Relaxed structures from a DFT study of cyclo[CH2CH2CHCHCH] adsorbed on Mo(111)

They can include metastable forms and reference structures, such as a clean host or a free molecule. Learned potentials proposed many of the starting structures, and made any amorphous part.

A slab (C5H7Mo84), relaxed in rev-vdW-DF2 with the first 42 atoms held:
96
Lattice="11.7814 0 0 -5.8907 10.203 0 0 0 27.5" pbc="T T F"
Mo 9.257 0.486 6
Mo 1.683 1.943 6
Mo 5.891 3.401 6
Mo -1.683 4.859 6
Mo 2.525 6.316 6
Mo 6.732 7.774 6
Mo -0.841 9.231 6
Mo 6.732 0.972 6.909
Mo -0.841 2.429 6.909
Mo 3.366 3.887 6.909
Mo 7.574 5.344 6.909
Mo 0 6.802 6.909
Mo 4.208 8.26 6.909
Mo -3.366 9.717 6.909
Mo 0 0 7.818
Mo 4.208 1.458 7.818
Mo 8.415 2.915 7.818
Mo 0.842 4.373 7.818
Mo 5.049 5.83 7.818
Mo -2.525 7.288 7.818
Mo 1.683 8.745 7.818
Mo 9.257 0.486 8.727
Mo 1.683 1.943 8.727
Mo 5.891 3.401 8.727
Mo -1.683 4.859 8.727
Mo 2.525 6.316 8.727
Mo 6.732 7.774 8.727
Mo -0.841 9.231 8.727
Mo 6.732 0.972 9.636
Mo -0.841 2.429 9.636
Mo 3.366 3.887 9.636
Mo 7.574 5.344 9.636
Mo 0 6.802 9.636
Mo 4.208 8.26 9.636
Mo -3.366 9.717 9.636
Mo 0 0 10.545
Mo 4.208 1.458 10.545
Mo 8.415 2.915 10.545
Mo 0.842 4.373 10.545
Mo 5.049 5.83 10.545
Mo -2.525 7.288 10.545
Mo 1.683 8.745 10.545
Mo 9.257 0.488 11.46
Mo 1.679 1.945 11.465
Mo 5.894 3.402 11.467
Mo -1.689 4.861 11.466
Mo 2.526 6.319 11.463
Mo 6.733 7.769 11.471
Mo -0.841 9.231 11.465
Mo 6.738 0.971 12.385
Mo -0.849 2.428 12.389
Mo 3.367 3.887 12.392
Mo 7.564 5.347 12.395
Mo -0.01 6.8 12.39
Mo 4.21 8.248 12.393
Mo -3.368 9.71 12.394
Mo 11.777 0.003 13.294
Mo 4.198 1.454 13.29
Mo 8.401 2.939 13.315
Mo 0.842 4.373 13.292
Mo 5.081 5.821 13.304
Mo -2.546 7.269 13.304
Mo 1.681 8.744 13.289
Mo 9.25 0.472 14.245
Mo 5.881 3.395 14.226
Mo -1.694 4.849 14.242
Mo 6.705 7.779 14.25
Mo 1.672 1.949 14.272
Mo 2.524 6.32 14.254
Mo -0.839 9.248 14.257
Mo 6.745 0.986 15.024
Mo -0.866 2.43 15.025
Mo 3.373 3.891 15.016
Mo -0.018 6.799 15.007
Mo 4.196 8.262 15.028
Mo -3.379 9.701 15.017
Mo 7.599 5.324 15.215
Mo 11.762 0.016 15.74
Mo 4.188 1.431 15.733
Mo 0.842 4.378 15.735
Mo 1.664 8.75 15.741
Mo 8.464 2.799 15.821
Mo 4.987 5.813 15.841
Mo -2.504 7.312 15.79
C 7.761 4.613 17.265
C 6.318 4.89 17.423
C -3.356 5.94 17.407
H 5.488 6.991 17.513
H 5.674 4.042 17.689
H -2.289 5.865 17.71
H 8.207 3.725 17.801
C 6.113 6.226 18.118
H -4.212 7.888 18.07
C 7.528 6.81 18.306
H 5.541 6.144 19.056
H 7.835 6.696 19.362

A slab (C5H7Mo84), relaxed in rev-vdW-DF2 with the first 42 atoms held:
96
Lattice="11.7814 0 0 -5.8907 10.203 0 0 0 27.5" pbc="T T F"
Mo 9.257 0.486 6
Mo 1.683 1.943 6
Mo 5.891 3.401 6
Mo -1.683 4.859 6
Mo 2.525 6.316 6
Mo 6.732 7.774 6
Mo -0.841 9.231 6
Mo 6.732 0.972 6.909
Mo -0.841 2.429 6.909
Mo 3.366 3.887 6.909
Mo 7.574 5.344 6.909
Mo 0 6.802 6.909
Mo 4.208 8.26 6.909
Mo -3.366 9.717 6.909
Mo 0 0 7.818
Mo 4.208 1.458 7.818
Mo 8.415 2.915 7.818
Mo 0.842 4.373 7.818
Mo 5.049 5.83 7.818
Mo -2.525 7.288 7.818
Mo 1.683 8.745 7.818
Mo 9.257 0.486 8.727
Mo 1.683 1.943 8.727
Mo 5.891 3.401 8.727
Mo -1.683 4.859 8.727
Mo 2.525 6.316 8.727
Mo 6.732 7.774 8.727
Mo -0.841 9.231 8.727
Mo 6.732 0.972 9.636
Mo -0.841 2.429 9.636
Mo 3.366 3.887 9.636
Mo 7.574 5.344 9.636
Mo 0 6.802 9.636
Mo 4.208 8.26 9.636
Mo -3.366 9.717 9.636
Mo 0 0 10.545
Mo 4.208 1.458 10.545
Mo 8.415 2.915 10.545
Mo 0.842 4.373 10.545
Mo 5.049 5.83 10.545
Mo -2.525 7.288 10.545
Mo 1.683 8.745 10.545
Mo 9.253 0.486 11.463
Mo 1.683 1.943 11.466
Mo 5.893 3.405 11.473
Mo -1.689 4.86 11.466
Mo 2.526 6.314 11.464
Mo 6.736 7.771 11.465
Mo -0.843 9.232 11.46
Mo 6.734 0.976 12.391
Mo -0.848 2.428 12.391
Mo 3.367 3.885 12.402
Mo 7.563 5.337 12.394
Mo -0.008 6.801 12.385
Mo 4.208 8.246 12.384
Mo -3.366 9.709 12.388
Mo 11.773 0.004 13.294
Mo 4.198 1.454 13.294
Mo 8.399 2.938 13.305
Mo 0.841 4.37 13.293
Mo 5.081 5.822 13.304
Mo -2.545 7.268 13.313
Mo 1.682 8.738 13.285
Mo -1.691 4.865 14.241
Mo 6.727 7.777 14.218
Mo -0.841 9.236 14.246
Mo 9.242 0.473 14.252
Mo 1.671 1.937 14.269
Mo 5.858 3.401 14.257
Mo 2.52 6.314 14.256
Mo 6.729 0.981 15.016
Mo -0.864 2.431 15.016
Mo 3.353 3.877 15.036
Mo -0.017 6.809 15.019
Mo 4.204 8.248 15.011
Mo -3.372 9.691 15.024
Mo 7.606 5.348 15.21
Mo 11.753 0.01 15.737
Mo 4.193 1.417 15.738
Mo 0.831 4.375 15.737
Mo 1.667 8.741 15.739
Mo 8.422 2.884 15.791
Mo 4.992 5.865 15.841
Mo -2.441 7.378 15.821
C 8.005 5.957 17.264
C 8.127 4.478 17.406
C 6.565 6.243 17.427
H 5.013 4.598 17.493
H 9.143 4.148 17.712
H 6.287 7.269 17.699
H -3.028 6.616 17.793
H 6.603 2.991 18.069
C 5.873 5.076 18.11
C 6.967 4.007 18.303
H 5.359 5.358 19.042
H 7.29 4.002 19.36

A slab (C5H7Mo84), relaxed in rev-vdW-DF2 with the first 42 atoms held:
96
Lattice="11.7814 0 0 -5.8907 10.203 0 0 0 27.5" pbc="T T F"
Mo 9.257 0.486 6
Mo 1.683 1.943 6
Mo 5.891 3.401 6
Mo -1.683 4.859 6
Mo 2.525 6.316 6
Mo 6.732 7.774 6
Mo -0.841 9.231 6
Mo 6.732 0.972 6.909
Mo -0.841 2.429 6.909
Mo 3.366 3.887 6.909
Mo 7.574 5.344 6.909
Mo 0 6.802 6.909
Mo 4.208 8.26 6.909
Mo -3.366 9.717 6.909
Mo 0 0 7.818
Mo 4.208 1.458 7.818
Mo 8.415 2.915 7.818
Mo 0.842 4.373 7.818
Mo 5.049 5.83 7.818
Mo -2.525 7.288 7.818
Mo 1.683 8.745 7.818
Mo 9.257 0.486 8.727
Mo 1.683 1.943 8.727
Mo 5.891 3.401 8.727
Mo -1.683 4.859 8.727
Mo 2.525 6.316 8.727
Mo 6.732 7.774 8.727
Mo -0.841 9.231 8.727
Mo 6.732 0.972 9.636
Mo -0.841 2.429 9.636
Mo 3.366 3.887 9.636
Mo 7.574 5.344 9.636
Mo 0 6.802 9.636
Mo 4.208 8.26 9.636
Mo -3.366 9.717 9.636
Mo 0 0 10.545
Mo 4.208 1.458 10.545
Mo 8.415 2.915 10.545
Mo 0.842 4.373 10.545
Mo 5.049 5.83 10.545
Mo -2.525 7.288 10.545
Mo 1.683 8.745 10.545
Mo 9.259 0.486 11.469
Mo 1.685 1.94 11.461
Mo 5.89 3.402 11.464
Mo -1.692 4.855 11.465
Mo 2.53 6.32 11.464
Mo 6.73 7.777 11.469
Mo -0.84 9.229 11.469
Mo 6.735 0.969 12.397
Mo -0.843 2.429 12.365
Mo 3.36 3.885 12.391
Mo 7.575 5.334 12.398
Mo 0 6.785 12.395
Mo 4.21 8.258 12.393
Mo -3.366 9.711 12.393
Mo -0.016 0.036 13.31
Mo 4.213 1.458 13.293
Mo 8.426 2.905 13.295
Mo 0.829 4.353 13.256
Mo 5.044 5.827 13.293
Mo -2.531 7.285 13.292
Mo 1.671 8.74 13.295
Mo 9.24 0.489 14.247
Mo 1.684 1.962 14.227
Mo -1.673 4.838 14.235
Mo 5.89 3.401 14.261
Mo 2.506 6.294 14.268
Mo 6.717 7.782 14.273
Mo -0.847 9.226 14.287
Mo 6.75 0.985 15.031
Mo 3.342 3.884 15.026
Mo 7.576 5.33 15.019
Mo -0.002 6.767 15.028
Mo 4.198 8.266 15.013
Mo -3.377 9.736 15.016
Mo -0.853 2.479 15.139
Mo 4.215 1.453 15.74
Mo 5.034 5.834 15.736
Mo -2.556 7.292 15.726
Mo 1.678 8.722 15.737
Mo 8.425 2.875 15.833
Mo 5.922 10.123 15.756
Mo 0.832 4.411 15.886
C 10.134 2.495 17.379
C -0.185 2.802 17.402
H 8.617 4.209 17.427
H 0.522 2.001 17.659
H 9.878 1.506 17.782
C 0.045 4.159 17.901
H -1.526 5.708 17.907
C 9.419 3.673 18.056
C -1.283 4.739 18.385
H 0.927 4.317 18.541
H 8.868 3.332 18.946
H -1.252 4.923 19.472

A slab (C5H7Mo84), relaxed in rev-vdW-DF2 with the first 42 atoms held:
96
Lattice="11.7814 0 0 -5.8907 10.203 0 0 0 27.5" pbc="T T F"
Mo 9.257 0.486 6
Mo 1.683 1.943 6
Mo 5.891 3.401 6
Mo -1.683 4.859 6
Mo 2.525 6.316 6
Mo 6.732 7.774 6
Mo -0.841 9.231 6
Mo 6.732 0.972 6.909
Mo -0.841 2.429 6.909
Mo 3.366 3.887 6.909
Mo 7.574 5.344 6.909
Mo 0 6.802 6.909
Mo 4.208 8.26 6.909
Mo -3.366 9.717 6.909
Mo 0 0 7.818
Mo 4.208 1.458 7.818
Mo 8.415 2.915 7.818
Mo 0.842 4.373 7.818
Mo 5.049 5.83 7.818
Mo -2.525 7.288 7.818
Mo 1.683 8.745 7.818
Mo 9.257 0.486 8.727
Mo 1.683 1.943 8.727
Mo 5.891 3.401 8.727
Mo -1.683 4.859 8.727
Mo 2.525 6.316 8.727
Mo 6.732 7.774 8.727
Mo -0.841 9.231 8.727
Mo 6.732 0.972 9.636
Mo -0.841 2.429 9.636
Mo 3.366 3.887 9.636
Mo 7.574 5.344 9.636
Mo 0 6.802 9.636
Mo 4.208 8.26 9.636
Mo -3.366 9.717 9.636
Mo 0 0 10.545
Mo 4.208 1.458 10.545
Mo 8.415 2.915 10.545
Mo 0.842 4.373 10.545
Mo 5.049 5.83 10.545
Mo -2.525 7.288 10.545
Mo 1.683 8.745 10.545
Mo 9.254 0.489 11.468
Mo 1.681 1.939 11.468
Mo 5.89 3.405 11.471
Mo -1.684 4.861 11.462
Mo 2.525 6.317 11.461
Mo 6.731 7.769 11.468
Mo -0.84 9.232 11.464
Mo 6.736 0.974 12.399
Mo -0.845 2.424 12.392
Mo 3.37 3.882 12.398
Mo 7.569 5.333 12.369
Mo -0.003 6.804 12.385
Mo 4.207 8.248 12.393
Mo -3.367 9.703 12.394
Mo 11.771 0 13.296
Mo 4.199 1.453 13.295
Mo 8.402 2.953 13.288
Mo 0.844 4.368 13.29
Mo 5.061 5.824 13.308
Mo -2.542 7.265 13.308
Mo 1.68 8.748 13.293
Mo -1.68 4.849 14.213
Mo -0.844 9.23 14.25
Mo 9.236 0.505 14.265
Mo 1.675 1.931 14.28
Mo 5.898 3.378 14.25
Mo 2.501 6.312 14.257
Mo 6.731 7.764 14.25
Mo 6.724 0.966 15.032
Mo -0.862 2.441 15.02
Mo 3.374 3.889 15.021
Mo -0.028 6.803 15.02
Mo 4.201 8.245 15.018
Mo -3.363 9.685 15.029
Mo 7.552 5.388 15.146
Mo 4.181 1.432 15.739
Mo 0.861 4.371 15.737
Mo 1.668 8.729 15.744
Mo 5.872 10.191 15.732
Mo 5.002 5.842 15.805
Mo -2.463 7.337 15.822
Mo 8.461 2.929 15.86
C 6.701 5.675 17.348
C 8.187 5.713 17.25
H 7.193 2.646 17.42
C 8.672 4.349 17.58
H 6.262 6.654 17.647
H -3.069 6.585 17.749
H 5.376 3.991 17.98
H -2.111 4.24 18.015
C 7.531 3.526 18.126
C 6.33 4.481 18.246
H 7.766 2.977 19.05
H 6.239 4.827 19.292
